Relaxed surfaces of Sc11Nb3O24 (P1)

Miller indices refer to the conventional cell with roughly a = 7.9 Å, b = 7.9 Å, c = 7.9 Å, alpha = 71.5°, beta = 72.1°, gamma = 72.3°. A slab's termination, or an adsorbate's site, needn't be the most stable one. Unless it was free, the lattice is the bulk crystal's, which may come from another functional.

A (-112) slab with CO added as an adsorbate (CNb9O73Sc33), relaxed in r2SCAN with the first 38 atoms held:
116
Lattice="12.1287 0 0 -3.1878 12.313 0 0 0 22.6566" pbc="T T F"
O 3.153 8.874 6.05
O 8.825 9.109 6.321
O 5.805 0.317 6.514
O -0.311 10.792 6.484
O 11.862 0.338 6.558
O 5.833 10.656 6.568
O -0.519 3.296 6.742
O -0.262 7.506 6.737
O 2.991 1.994 6.782
O 9.089 1.982 6.785
O 5.537 3.285 6.787
O 5.693 7.529 6.807
Sc -2.441 10.847 6.998
Sc 3.734 10.911 7.055
Sc 0.889 1.846 7.167
Sc 7.01 1.801 7.217
O 4.217 5.568 7.22
Sc 9.884 7.633 7.281
Nb 3.808 7.741 7.279
Sc 7.022 9.104 7.325
Sc 0.728 12.284 7.286
Nb 9.89 3.642 7.415
Nb 3.813 3.675 7.382
O 10.388 5.52 7.39
Sc 6.732 12.245 7.396
Sc 6.553 5.742 7.514
Sc 0.459 5.758 7.48
Sc 0.487 9.193 7.542
O 1.848 4.163 7.811
O 7.95 4.185 7.76
O 2.067 7.142 7.94
O 8.009 7.117 7.922
O 7.828 0.041 8.127
O 1.711 0.056 8.227
O 1.782 10.714 8.204
O 4.199 9.297 8.329
O -1.562 9.361 8.259
O 7.932 10.73 8.279
O 0.703 2.045 9.248
O 6.728 2.085 9.216
O 4.058 3.476 9.24
O 10.132 3.413 9.258
O 3.9 0.522 9.48
O 6.444 5.65 9.479
O 0.408 5.709 9.479
O 10.054 0.444 9.594
O 6.572 8.767 9.557
O 4.082 7.136 9.75
O 10.09 7.209 9.719
O 0.519 8.763 9.685
Sc 1.546 3.915 9.88
Sc 7.579 3.867 9.864
Nb 1.97 0.487 9.979
Sc 7.995 0.474 10.05
Sc 7.925 7.192 10.023
Sc 1.934 7.201 10.13
Nb -1.413 8.964 10.238
Sc 7.422 10.771 10.245
Sc 10.724 5.254 10.343
Nb 4.703 8.946 10.276
Sc 1.479 10.79 10.28
Sc 5.088 1.871 10.491
Sc 11.132 1.866 10.547
Sc 4.653 5.237 10.475
O -0.764 10.979 10.582
O 8.902 9.377 10.736
O 5.332 10.807 10.698
O 2.859 9.3 10.762
O 6.146 0.039 10.862
O 8.678 5.258 10.932
O 2.635 5.214 10.96
O 0.338 0.249 11.067
O 2.562 2.152 11.091
O 8.577 2.34 11.099
O -0.164 3.692 11.153
O 5.934 3.65 11.176
O 5.121 8.548 12.046
O 1.575 7.321 12.147
O 7.668 7.318 12.079
O -0.983 8.687 12.066
O -1.303 5.803 12.26
O 4.838 5.639 12.428
O 1.384 10.848 12.39
O 7.517 10.963 12.382
O 4.805 1.622 12.61
O 10.733 1.593 12.738
O 8.271 0.257 12.907
Nb 8.782 2.113 12.926
Sc 2.878 12.211 12.852
Nb 2.759 2.053 13.011
Nb 8.747 5.841 12.956
Sc 5.589 10.445 12.967
Sc -3.141 12.288 13.019
Sc -0.43 3.967 13.129
Sc 2.748 5.758 13.071
Sc 8.441 9.088 13.056
Sc 5.641 3.784 13.153
Sc 2.458 8.973 13.16
Sc -0.418 10.374 13.212
Sc -0.122 7.172 13.301
O 2.447 0.239 13.406
O 1.02 2.478 13.498
O 9.563 3.927 13.462
Sc 5.678 7.214 13.492
O 3.688 10.507 13.641
O 7.168 2.537 13.746
O 3.573 3.683 13.69
O -2.407 10.531 13.698
O 0.808 5.399 13.827
O 7.094 5.362 13.761
O 9.461 7.227 13.941
O 3.608 7.371 13.948
O 6.672 9.015 14.023
O 0.632 8.917 14.139
C 5.649 7.204 15.999
O 5.546 7.445 17.092

A (-112) slab with CO added as an adsorbate (CNb9O73Sc33), relaxed in r2SCAN with the first 38 atoms held:
116
Lattice="12.1287 0 0 -3.1878 12.313 0 0 0 22.6566" pbc="T T F"
O 0.692 8.923 6.05
O 6.681 8.977 6.11
O 9.46 7.244 6.247
O 3.665 7.363 6.207
O 0.846 5.429 6.332
O 7.125 2.472 6.447
O 7.092 5.345 6.368
O 3.572 3.703 6.478
O -2.421 10.518 6.485
O 3.651 10.575 6.474
O 1.029 2.557 6.628
O 9.566 3.889 6.65
Sc 5.69 7.242 6.743
O 2.319 0.251 6.913
Sc -0.07 7.199 6.9
Sc -0.414 10.343 6.949
Sc 5.631 3.825 6.999
Sc -0.424 4.03 7.003
Sc 2.796 5.778 7.089
Sc 2.524 8.996 7.06
Sc 8.444 9.058 7.145
Sc 5.578 10.419 7.078
Nb 2.725 2.081 7.162
Nb 8.794 2.084 7.18
Nb 8.749 5.83 7.186
Sc 8.959 12.228 7.227
O 8.275 0.236 7.271
Sc 2.857 12.27 7.302
O 10.741 1.55 7.466
O 4.714 1.651 7.599
O 7.466 10.945 7.747
O 4.869 5.643 7.785
O 1.362 10.929 7.752
O -1.269 5.786 7.882
O 1.638 7.32 8.028
O 5.045 8.666 8.042
O 7.622 7.282 8.062
O -0.944 8.718 8.094
O 8.589 2.351 9.011
O -0.164 3.701 8.995
O 5.944 3.662 8.981
O 2.473 2.174 9.08
O 0.268 0.157 9.201
O 2.638 5.235 9.232
O 8.685 5.275 9.199
O 6.151 0.068 9.295
O 2.846 9.34 9.365
O 8.9 9.362 9.381
O 5.342 10.847 9.504
Sc 11.11 1.872 9.588
O -0.768 10.978 9.604
Sc 5.089 1.883 9.658
Sc 4.65 5.259 9.713
Sc 10.734 5.268 9.8
Nb -1.406 8.993 9.93
Nb 4.709 9.039 9.876
Sc 1.479 10.829 9.873
Sc 7.454 10.808 9.913
Sc 1.918 7.203 10.048
Sc 8.006 0.498 10.117
Sc 7.899 7.192 10.148
Nb 1.954 0.486 10.209
Sc 1.515 3.93 10.265
Sc 7.585 3.879 10.271
O 4.062 7.194 10.469
O 10.073 7.225 10.478
O 0.509 8.758 10.469
O 6.564 8.758 10.541
O 10.059 0.473 10.588
O 3.895 0.541 10.668
O 6.43 5.645 10.7
O 0.387 5.71 10.699
O 0.694 2.038 10.924
O 6.745 2.099 10.932
O 10.117 3.445 10.855
O 4.041 3.475 10.859
O 4.215 9.398 11.778
O -1.567 9.424 11.862
O 7.937 10.717 11.898
O 1.758 0.029 11.974
O 7.876 0.044 12.042
O 1.793 10.722 11.959
O 7.951 7.135 12.239
O 1.996 7.214 12.223
O 1.842 4.194 12.368
O 7.945 4.197 12.39
Sc 0.478 9.214 12.635
Nb 9.894 3.643 12.697
Nb 3.8 3.687 12.693
Sc 6.468 5.712 12.68
Sc 0.42 5.784 12.738
O 10.355 5.519 12.839
Sc 9.856 7.628 12.809
Nb 3.802 7.749 12.769
Sc 6.758 12.266 12.77
Sc 7.017 1.851 12.917
O 4.177 5.598 12.895
Sc 7.022 9.11 12.893
Sc 0.764 12.296 12.89
Sc 0.896 1.873 12.965
Sc 3.764 10.92 13.133
Sc -2.424 10.843 13.191
O 3.021 2.003 13.33
O 5.557 3.392 13.309
O 5.651 7.551 13.341
O 9.092 1.992 13.358
O -0.515 3.29 13.38
O -0.323 7.556 13.426
O 5.83 0.349 13.637
O 11.88 0.344 13.589
O 5.855 10.679 13.629
O -0.282 10.799 13.707
O 8.836 9.106 13.843
O 3.162 8.905 14.009
C 0.922 5.763 15.242
O 0.956 5.926 16.352

A (-112) slab with CO added as an adsorbate (CNb9O73Sc33), relaxed in r2SCAN with the first 38 atoms held:
116
Lattice="12.1287 0 0 -3.1878 12.313 0 0 0 22.6566" pbc="T T F"
O 3.153 8.874 6.05
O 8.825 9.109 6.321
O 5.805 0.317 6.514
O -0.311 10.792 6.484
O 11.862 0.338 6.558
O 5.833 10.656 6.568
O -0.519 3.296 6.742
O -0.262 7.506 6.737
O 2.991 1.994 6.782
O 9.089 1.982 6.785
O 5.537 3.285 6.787
O 5.693 7.529 6.807
Sc -2.441 10.847 6.998
Sc 3.734 10.911 7.055
Sc 0.889 1.846 7.167
Sc 7.01 1.801 7.217
O 4.217 5.568 7.22
Sc 9.884 7.633 7.281
Nb 3.808 7.741 7.279
Sc 7.022 9.104 7.325
Sc 0.728 12.284 7.286
Nb 9.89 3.642 7.415
Nb 3.813 3.675 7.382
O 10.388 5.52 7.39
Sc 6.732 12.245 7.396
Sc 6.553 5.742 7.514
Sc 0.459 5.758 7.48
Sc 0.487 9.193 7.542
O 1.848 4.163 7.811
O 7.95 4.185 7.76
O 2.067 7.142 7.94
O 8.009 7.117 7.922
O 7.828 0.041 8.127
O 1.711 0.056 8.227
O 1.782 10.714 8.204
O 4.199 9.297 8.329
O -1.562 9.361 8.259
O 7.932 10.73 8.279
O 0.707 2.046 9.249
O 6.725 2.084 9.214
O 4.054 3.473 9.24
O 10.128 3.413 9.259
O 3.9 0.517 9.483
O 6.445 5.65 9.478
O 0.409 5.712 9.48
O 10.056 0.442 9.597
O 6.573 8.772 9.557
O 4.083 7.139 9.749
O 10.086 7.21 9.721
O 0.52 8.761 9.683
Sc 1.546 3.915 9.881
Sc 7.578 3.865 9.864
Nb 1.964 0.486 9.983
Sc 7.996 0.475 10.047
Sc 7.923 7.193 10.022
Sc 1.936 7.201 10.131
Nb -1.412 8.966 10.239
Sc 7.423 10.768 10.246
Sc 10.723 5.256 10.343
Nb 4.697 8.955 10.269
Sc 1.476 10.792 10.277
Sc 5.086 1.868 10.493
Sc 4.65 5.235 10.465
Sc 11.14 1.864 10.551
O -0.764 10.977 10.587
O 8.904 9.376 10.746
O 5.333 10.81 10.702
O 2.86 9.307 10.753
O 6.149 0.039 10.864
O 8.675 5.255 10.942
O 2.634 5.212 10.96
O 0.344 0.253 11.078
O 2.566 2.138 11.102
O 8.563 2.336 11.101
O -0.161 3.696 11.148
O 5.933 3.65 11.173
O 5.112 8.553 12.044
O 7.653 7.313 12.074
O -0.964 8.682 12.06
O 1.599 7.324 12.156
O -1.299 5.806 12.26
O 4.839 5.64 12.411
O 1.389 10.846 12.391
O 7.508 10.953 12.396
O 4.815 1.623 12.612
O 10.734 1.618 12.721
O 8.276 0.26 12.931
Nb 8.781 2.114 12.925
Sc 2.875 12.209 12.851
Nb 2.765 2.047 13.024
Nb 8.739 5.833 12.962
Sc 5.587 10.434 12.983
Sc 8.952 12.262 13.048
Sc -0.43 3.972 13.122
Sc 2.763 5.751 13.078
Sc 8.435 9.064 13.061
Sc 5.641 3.789 13.152
Sc 2.473 8.962 13.183
Sc -0.405 10.371 13.213
Sc -0.108 7.169 13.294
O 2.468 0.244 13.467
O 1.038 2.509 13.505
O 9.558 3.939 13.467
Sc 5.679 7.222 13.456
O 3.689 10.507 13.649
O 7.174 2.559 13.747
O 3.585 3.683 13.691
O -2.397 10.504 13.689
O 0.814 5.401 13.825
O 7.077 5.393 13.782
O 9.453 7.23 13.928
O 3.644 7.356 13.966
O 6.663 8.986 14.03
O 0.641 8.914 14.144
C 0.032 0.312 15.544
O 0.254 0.37 16.643

A (-112) slab with CO added as an adsorbate (CNb9O73Sc33), relaxed in r2SCAN with the first 38 atoms held:
116
Lattice="12.1287 0 0 -3.1878 12.313 0 0 0 22.6566" pbc="T T F"
O 0.692 8.923 6.05
O 6.681 8.977 6.11
O 9.46 7.244 6.247
O 3.665 7.363 6.207
O 0.846 5.429 6.332
O 7.125 2.472 6.447
O 7.092 5.345 6.368
O 3.572 3.703 6.478
O -2.421 10.518 6.485
O 3.651 10.575 6.474
O 1.029 2.557 6.628
O 9.566 3.889 6.65
Sc 5.69 7.242 6.743
O 2.319 0.251 6.913
Sc -0.07 7.199 6.9
Sc -0.414 10.343 6.949
Sc 5.631 3.825 6.999
Sc -0.424 4.03 7.003
Sc 2.796 5.778 7.089
Sc 2.524 8.996 7.06
Sc 8.444 9.058 7.145
Sc 5.578 10.419 7.078
Nb 2.725 2.081 7.162
Nb 8.794 2.084 7.18
Nb 8.749 5.83 7.186
Sc 8.959 12.228 7.227
O 8.275 0.236 7.271
Sc 2.857 12.27 7.302
O 10.741 1.55 7.466
O 4.714 1.651 7.599
O 7.466 10.945 7.747
O 4.869 5.643 7.785
O 1.362 10.929 7.752
O -1.269 5.786 7.882
O 1.638 7.32 8.028
O 5.045 8.666 8.042
O 7.622 7.282 8.062
O -0.944 8.718 8.094
O 8.582 2.352 9.008
O -0.16 3.702 8.995
O 5.938 3.66 8.982
O 2.477 2.175 9.083
O 0.271 0.159 9.201
O 2.64 5.239 9.236
O 8.685 5.271 9.196
O 6.148 0.066 9.295
O 2.844 9.332 9.363
O 8.903 9.37 9.38
O 5.341 10.848 9.502
Sc 11.115 1.871 9.586
O -0.765 10.979 9.608
Sc 5.085 1.883 9.658
Sc 4.658 5.263 9.717
Sc 10.725 5.264 9.797
Nb -1.405 8.991 9.93
Nb 4.712 9.042 9.878
Sc 1.479 10.825 9.875
Sc 7.456 10.81 9.91
Sc 1.928 7.212 10.044
Sc 8.005 0.5 10.111
Sc 7.895 7.187 10.146
Nb 1.957 0.485 10.213
Sc 1.524 3.929 10.264
Sc 7.574 3.882 10.272
O 4.069 7.194 10.475
O 10.07 7.225 10.469
O 0.509 8.753 10.473
O 6.566 8.764 10.54
O 10.059 0.473 10.584
O 3.895 0.543 10.674
O 6.44 5.649 10.697
O 0.38 5.709 10.696
O 10.113 3.434 10.846
O 0.696 2.043 10.927
O 6.742 2.096 10.93
O 4.039 3.483 10.869
O 4.205 9.399 11.772
O -1.563 9.419 11.868
O 7.944 10.723 11.896
O 1.756 0.029 11.977
O 7.875 0.041 12.035
O 1.785 10.718 11.96
O 2.002 7.193 12.218
O 7.955 7.152 12.241
O 1.841 4.209 12.38
O 7.94 4.184 12.39
Sc 0.479 9.204 12.645
Nb 9.884 3.642 12.684
Nb 3.803 3.685 12.706
Sc 6.494 5.749 12.709
Sc 0.397 5.763 12.701
O 10.337 5.522 12.79
Sc 9.864 7.633 12.812
Nb 3.794 7.747 12.766
Sc 6.76 12.27 12.765
Sc 7.018 1.835 12.912
O 4.201 5.591 12.932
Sc 7.029 9.122 12.89
Sc 0.761 12.291 12.894
Sc 0.89 1.885 12.969
Sc 3.763 10.916 13.131
Sc -2.42 10.846 13.194
O 3.002 2.004 13.333
O 5.535 3.322 13.33
O 5.649 7.58 13.334
O 9.101 1.987 13.354
O -0.51 3.333 13.372
O -0.312 7.528 13.419
O 5.831 0.334 13.64
O 11.878 0.355 13.588
O 5.857 10.684 13.626
O -0.284 10.795 13.712
O 8.84 9.112 13.85
O 3.152 8.911 13.999
C 6.67 5.454 15.243
O 6.57 5.342 16.355

A (-112) slab with CO added as an adsorbate (CNb9O73Sc33), relaxed in r2SCAN with the first 38 atoms held:
116
Lattice="12.1287 0 0 -3.1878 12.313 0 0 0 22.6566" pbc="T T F"
O 3.153 8.874 6.05
O 8.825 9.109 6.321
O 5.805 0.317 6.514
O -0.311 10.792 6.484
O 11.862 0.338 6.558
O 5.833 10.656 6.568
O -0.519 3.296 6.742
O -0.262 7.506 6.737
O 2.991 1.994 6.782
O 9.089 1.982 6.785
O 5.537 3.285 6.787
O 5.693 7.529 6.807
Sc -2.441 10.847 6.998
Sc 3.734 10.911 7.055
Sc 0.889 1.846 7.167
Sc 7.01 1.801 7.217
O 4.217 5.568 7.22
Sc 9.884 7.633 7.281
Nb 3.808 7.741 7.279
Sc 7.022 9.104 7.325
Sc 0.728 12.284 7.286
Nb 9.89 3.642 7.415
Nb 3.813 3.675 7.382
O 10.388 5.52 7.39
Sc 6.732 12.245 7.396
Sc 6.553 5.742 7.514
Sc 0.459 5.758 7.48
Sc 0.487 9.193 7.542
O 1.848 4.163 7.811
O 7.95 4.185 7.76
O 2.067 7.142 7.94
O 8.009 7.117 7.922
O 7.828 0.041 8.127
O 1.711 0.056 8.227
O 1.782 10.714 8.204
O 4.199 9.297 8.329
O -1.562 9.361 8.259
O 7.932 10.73 8.279
O 0.707 2.046 9.249
O 6.725 2.084 9.213
O 4.054 3.473 9.24
O 10.129 3.413 9.259
O 3.9 0.518 9.482
O 6.444 5.65 9.477
O 0.409 5.711 9.48
O 10.057 0.442 9.598
O 6.573 8.771 9.557
O 4.083 7.139 9.748
O 10.086 7.211 9.721
O 0.52 8.761 9.683
Sc 1.546 3.916 9.881
Sc 7.578 3.865 9.864
Nb 1.965 0.487 9.983
Sc 7.995 0.475 10.048
Sc 7.923 7.192 10.021
Sc 1.936 7.201 10.132
Nb -1.412 8.967 10.24
Sc 7.422 10.767 10.246
Sc 10.723 5.257 10.344
Nb 4.697 8.955 10.269
Sc 1.476 10.792 10.278
Sc 5.086 1.869 10.494
Sc 4.65 5.234 10.466
Sc 11.139 1.865 10.551
O -0.763 10.977 10.587
O 8.904 9.376 10.746
O 5.332 10.81 10.701
O 2.86 9.306 10.753
O 6.149 0.039 10.863
O 8.675 5.255 10.94
O 2.634 5.212 10.96
O 0.347 0.256 11.082
O 2.567 2.137 11.103
O 8.564 2.336 11.1
O -0.162 3.696 11.149
O 5.933 3.651 11.172
O 5.112 8.552 12.044
O 7.654 7.313 12.073
O -0.962 8.682 12.06
O 1.599 7.324 12.157
O -1.299 5.807 12.259
O 4.838 5.639 12.412
O 1.389 10.844 12.39
O 7.506 10.954 12.395
O 4.817 1.624 12.61
O 10.733 1.618 12.722
O 8.275 0.26 12.93
Nb 8.78 2.114 12.925
Sc 2.874 12.209 12.852
Nb 2.766 2.047 13.026
Nb 8.738 5.834 12.962
Sc 5.586 10.434 12.982
Sc 8.95 12.265 13.05
Sc -0.431 3.972 13.123
Sc 2.763 5.75 13.079
Sc 8.435 9.065 13.06
Sc 5.641 3.789 13.152
Sc 2.473 8.962 13.185
Sc -0.405 10.371 13.214
Sc -0.107 7.169 13.295
O 2.477 0.245 13.478
O 1.036 2.506 13.504
O 9.557 3.94 13.465
Sc 5.678 7.222 13.457
O 3.688 10.507 13.649
O 7.174 2.559 13.749
O 3.584 3.682 13.693
O -2.396 10.505 13.685
O 0.814 5.401 13.825
O 7.077 5.394 13.782
O 9.453 7.231 13.928
O 3.644 7.355 13.966
O 6.663 8.987 14.028
O 0.641 8.914 14.145
C 0.076 0.359 15.536
O 0.317 0.453 16.628

A (-112) slab with CO added as an adsorbate (CNb9O73Sc33), relaxed in r2SCAN with the first 38 atoms held:
116
Lattice="12.1287 0 0 -3.1878 12.313 0 0 0 22.6566" pbc="T T F"
O 0.692 8.923 6.05
O 6.681 8.977 6.11
O 9.46 7.244 6.247
O 3.665 7.363 6.207
O 0.846 5.429 6.332
O 7.125 2.472 6.447
O 7.092 5.345 6.368
O 3.572 3.703 6.478
O -2.421 10.518 6.485
O 3.651 10.575 6.474
O 1.029 2.557 6.628
O 9.566 3.889 6.65
Sc 5.69 7.242 6.743
O 2.319 0.251 6.913
Sc -0.07 7.199 6.9
Sc -0.414 10.343 6.949
Sc 5.631 3.825 6.999
Sc -0.424 4.03 7.003
Sc 2.796 5.778 7.089
Sc 2.524 8.996 7.06
Sc 8.444 9.058 7.145
Sc 5.578 10.419 7.078
Nb 2.725 2.081 7.162
Nb 8.794 2.084 7.18
Nb 8.749 5.83 7.186
Sc 8.959 12.228 7.227
O 8.275 0.236 7.271
Sc 2.857 12.27 7.302
O 10.741 1.55 7.466
O 4.714 1.651 7.599
O 7.466 10.945 7.747
O 4.869 5.643 7.785
O 1.362 10.929 7.752
O -1.269 5.786 7.882
O 1.638 7.32 8.028
O 5.045 8.666 8.042
O 7.622 7.282 8.062
O -0.944 8.718 8.094
O 8.589 2.35 9.011
O -0.165 3.7 8.994
O 5.945 3.662 8.98
O 2.473 2.174 9.08
O 0.269 0.157 9.2
O 2.639 5.235 9.233
O 8.685 5.275 9.198
O 6.151 0.068 9.295
O 2.846 9.34 9.364
O 8.899 9.362 9.381
O 5.342 10.847 9.505
Sc 11.11 1.872 9.587
O -0.768 10.978 9.604
Sc 5.091 1.883 9.658
Sc 4.651 5.259 9.713
Sc 10.734 5.268 9.8
Nb -1.406 8.992 9.93
Nb 4.708 9.039 9.877
Sc 1.479 10.829 9.873
Sc 7.453 10.807 9.913
Sc 8.006 0.498 10.118
Sc 1.917 7.2 10.051
Sc 7.899 7.194 10.148
Nb 1.955 0.486 10.209
Sc 1.514 3.93 10.264
Sc 7.586 3.88 10.27
O 4.063 7.194 10.47
O 10.073 7.225 10.476
O 0.508 8.756 10.47
O 6.564 8.76 10.541
O 10.059 0.472 10.587
O 3.895 0.541 10.667
O 6.431 5.646 10.7
O 0.386 5.707 10.702
O 0.693 2.038 10.923
O 6.747 2.098 10.932
O 10.115 3.445 10.854
O 4.046 3.475 10.859
O 4.213 9.398 11.777
O -1.567 9.423 11.863
O 7.938 10.718 11.898
O 1.759 0.031 11.974
O 7.877 0.044 12.043
O 1.792 10.721 11.959
O 7.952 7.138 12.239
O 1.997 7.211 12.223
O 1.846 4.189 12.363
O 7.947 4.199 12.389
Sc 0.477 9.211 12.633
Nb 9.892 3.646 12.696
Nb 3.803 3.686 12.693
Sc 6.469 5.715 12.681
Sc 0.412 5.77 12.744
O 10.349 5.522 12.835
Sc 9.856 7.629 12.81
Nb 3.801 7.748 12.768
Sc 6.76 12.267 12.769
Sc 7.018 1.849 12.917
O 4.178 5.596 12.898
Sc 7.024 9.11 12.893
Sc 0.764 12.294 12.89
Sc 0.898 1.88 12.964
Sc 3.766 10.918 13.134
Sc -2.423 10.845 13.191
O 3.022 2.003 13.33
O 5.56 3.389 13.309
O 5.652 7.551 13.339
O 9.098 1.994 13.358
O -0.506 3.313 13.373
O -0.321 7.551 13.426
O 5.831 0.348 13.637
O 11.881 0.352 13.586
O 5.855 10.679 13.629
O -0.283 10.798 13.707
O 8.838 9.108 13.844
O 3.163 8.905 14.011
C 1.135 5.928 15.18
O 1.335 6.219 16.246

A (-112) slab with H2O added as an adsorbate (H2Nb9O73Sc33), relaxed in r2SCAN with the first 38 atoms held:
117
Lattice="12.1287 0 0 -3.1878 12.313 0 0 0 22.6566" pbc="T T F"
O 0.692 8.923 6.05
O 6.681 8.977 6.11
O 9.46 7.244 6.247
O 3.665 7.363 6.207
O 0.846 5.429 6.332
O 7.125 2.472 6.447
O 7.092 5.345 6.368
O 3.572 3.703 6.478
O -2.421 10.518 6.485
O 3.651 10.575 6.474
O 1.029 2.557 6.628
O 9.566 3.889 6.65
Sc 5.69 7.242 6.743
O 2.319 0.251 6.913
Sc -0.07 7.199 6.9
Sc -0.414 10.343 6.949
Sc 5.631 3.825 6.999
Sc -0.424 4.03 7.003
Sc 2.796 5.778 7.089
Sc 2.524 8.996 7.06
Sc 8.444 9.058 7.145
Sc 5.578 10.419 7.078
Nb 2.725 2.081 7.162
Nb 8.794 2.084 7.18
Nb 8.749 5.83 7.186
Sc 8.959 12.228 7.227
O 8.275 0.236 7.271
Sc 2.857 12.27 7.302
O 10.741 1.55 7.466
O 4.714 1.651 7.599
O 7.466 10.945 7.747
O 4.869 5.643 7.785
O 1.362 10.929 7.752
O -1.269 5.786 7.882
O 1.638 7.32 8.028
O 5.045 8.666 8.042
O 7.622 7.282 8.062
O -0.944 8.718 8.094
O 8.58 2.352 9.008
O -0.164 3.701 8.994
O 5.936 3.662 8.983
O 2.482 2.181 9.084
O 0.271 0.159 9.199
O 2.647 5.236 9.244
O 8.686 5.272 9.192
O 6.146 0.066 9.295
O 2.842 9.332 9.359
O 8.901 9.362 9.384
O 5.337 10.852 9.497
Sc 11.111 1.87 9.586
O -0.763 10.977 9.607
Sc 5.084 1.882 9.658
Sc 4.672 5.269 9.724
Sc 10.72 5.264 9.798
Nb -1.4 8.988 9.932
Nb 4.71 9.049 9.876
Sc 1.477 10.825 9.874
Sc 7.455 10.808 9.91
Sc 1.928 7.202 10.048
Sc 8.002 0.503 10.109
Sc 7.905 7.209 10.13
Nb 1.956 0.484 10.213
Sc 1.515 3.927 10.256
Sc 7.568 3.891 10.275
O 4.069 7.195 10.483
O 10.079 7.226 10.457
O 0.51 8.745 10.478
O 6.564 8.777 10.534
O 10.055 0.473 10.583
O 3.893 0.544 10.676
O 0.378 5.697 10.7
O 6.456 5.672 10.691
O 10.107 3.435 10.849
O 0.692 2.044 10.921
O 6.735 2.093 10.935
O 4.078 3.48 10.887
O 4.195 9.395 11.768
O -1.56 9.418 11.873
O 7.945 10.73 11.897
O 1.746 0.024 11.97
O 7.87 0.035 12.032
O 1.777 10.715 11.956
O 2.007 7.166 12.217
O 7.975 7.202 12.229
O 1.851 4.197 12.379
O 7.917 4.173 12.376
Nb 3.794 3.677 12.71
Nb 9.866 3.653 12.684
Sc 0.378 5.741 12.707
Sc 6.565 5.828 12.722
Sc 0.484 9.204 12.65
O 10.314 5.536 12.769
Nb 3.792 7.735 12.758
Sc 9.876 7.652 12.833
Sc 6.758 12.279 12.763
Sc 7.017 1.806 12.911
O 4.213 5.567 12.944
Sc 7.034 9.144 12.898
Sc 0.759 12.292 12.899
Sc 0.878 1.898 12.966
Sc 3.759 10.904 13.132
Sc -2.418 10.857 13.197
O 2.973 1.99 13.324
O 9.101 1.986 13.347
O 5.648 7.606 13.332
O 5.482 3.213 13.445
O -0.511 3.373 13.36
O -0.302 7.519 13.423
O 5.834 0.303 13.646
O 11.87 0.366 13.587
O 5.856 10.692 13.629
O -0.284 10.795 13.715
O 8.845 9.13 13.864
O 3.137 8.899 13.988
H 6.147 4.249 14.579
O 6.647 5.079 14.823
H 6.12 5.561 15.467

A (-112) slab with H2O added as an adsorbate (H2Nb9O73Sc33), relaxed in r2SCAN with the first 38 atoms held:
117
Lattice="12.1287 0 0 -3.1878 12.313 0 0 0 22.6566" pbc="T T F"
O 0.692 8.923 6.05
O 6.681 8.977 6.11
O 9.46 7.244 6.247
O 3.665 7.363 6.207
O 0.846 5.429 6.332
O 7.125 2.472 6.447
O 7.092 5.345 6.368
O 3.572 3.703 6.478
O -2.421 10.518 6.485
O 3.651 10.575 6.474
O 1.029 2.557 6.628
O 9.566 3.889 6.65
Sc 5.69 7.242 6.743
O 2.319 0.251 6.913
Sc -0.07 7.199 6.9
Sc -0.414 10.343 6.949
Sc 5.631 3.825 6.999
Sc -0.424 4.03 7.003
Sc 2.796 5.778 7.089
Sc 2.524 8.996 7.06
Sc 8.444 9.058 7.145
Sc 5.578 10.419 7.078
Nb 2.725 2.081 7.162
Nb 8.794 2.084 7.18
Nb 8.749 5.83 7.186
Sc 8.959 12.228 7.227
O 8.275 0.236 7.271
Sc 2.857 12.27 7.302
O 10.741 1.55 7.466
O 4.714 1.651 7.599
O 7.466 10.945 7.747
O 4.869 5.643 7.785
O 1.362 10.929 7.752
O -1.269 5.786 7.882
O 1.638 7.32 8.028
O 5.045 8.666 8.042
O 7.622 7.282 8.062
O -0.944 8.718 8.094
O 8.603 2.343 9.018
O -0.158 3.688 8.992
O 5.934 3.66 8.986
O 2.47 2.147 9.079
O 0.232 0.131 9.203
O 2.632 5.257 9.225
O 8.707 5.269 9.184
O 6.134 0.075 9.303
O 2.855 9.368 9.364
O 8.905 9.358 9.391
O 5.342 10.862 9.507
Sc 11.085 1.88 9.588
O -0.783 10.967 9.578
Sc 5.022 1.938 9.697
Sc 4.622 5.215 9.796
Sc 10.759 5.255 9.791
Nb -1.399 8.982 9.933
Nb 4.712 9.045 9.855
Sc 1.486 10.847 9.869
Sc 7.453 10.814 9.911
Sc 1.914 7.185 10.04
Sc 7.968 0.494 10.141
Sc 7.913 7.202 10.128
Nb 1.927 0.467 10.181
Sc 7.581 3.89 10.227
Sc 1.6 3.882 10.271
O 4.054 7.229 10.452
O 10.09 7.217 10.474
O 0.527 8.772 10.49
O 6.57 8.767 10.53
O 10.026 0.478 10.625
O 6.481 5.666 10.646
O 3.867 0.507 10.656
O 0.392 5.722 10.702
O 0.676 1.994 10.903
O 6.74 2.112 10.914
O 3.97 3.475 10.897
O 10.133 3.455 10.865
O 4.263 9.392 11.776
O -1.56 9.415 11.864
O 7.929 10.715 11.9
O 1.81 10.768 11.994
O -1.443 12.3 11.953
O 7.78 0.077 12.1
O 2.031 7.148 12.22
O 7.962 7.149 12.224
O 1.774 4.112 12.295
O 7.895 4.114 12.395
O 4.335 5.615 12.572
Sc 6.475 5.731 12.631
Sc 0.505 9.189 12.641
Nb 9.922 3.654 12.707
Sc 0.474 5.753 12.704
Nb 3.848 7.702 12.71
Sc 9.877 7.622 12.809
Sc 0.624 12.273 12.812
Sc 6.757 12.28 12.77
Sc 0.9 1.874 12.937
Sc 7.092 1.999 12.859
Nb 3.739 3.727 12.93
O 10.322 5.514 12.852
Sc 7.039 9.088 12.875
Sc -2.448 10.831 13.183
Sc 3.837 10.81 13.15
O 2.995 1.908 13.317
O 5.516 3.264 13.347
O 9.114 1.995 13.371
O -0.514 3.286 13.399
O -0.293 7.525 13.394
O 5.668 7.552 13.372
O 11.864 0.342 13.574
O 5.852 10.673 13.631
O -0.302 10.787 13.706
O 8.837 9.095 13.841
O 5.796 0.366 13.857
O 3.179 8.881 13.953
O 3.114 4.478 14.654
H 5.573 0.628 14.758
H 2.859 3.897 15.377
